Relaxed crystal structures

Zr7Co3 (P63mc), relaxed in BEEF-vdW:
{"group": "P6_3mc", "cell": {"a": 8.957, "c": 5.601}, "sites": [["Zr", "2b", "1/3", "2/3", 0], ["Zr", "6c", 0.1291, 0.8709, 0.1963], ["Zr", "6c", 0.4611, 0.5389, 0.4966], ["Co", "6c", 0.189, 0.811, 0.7493]]}
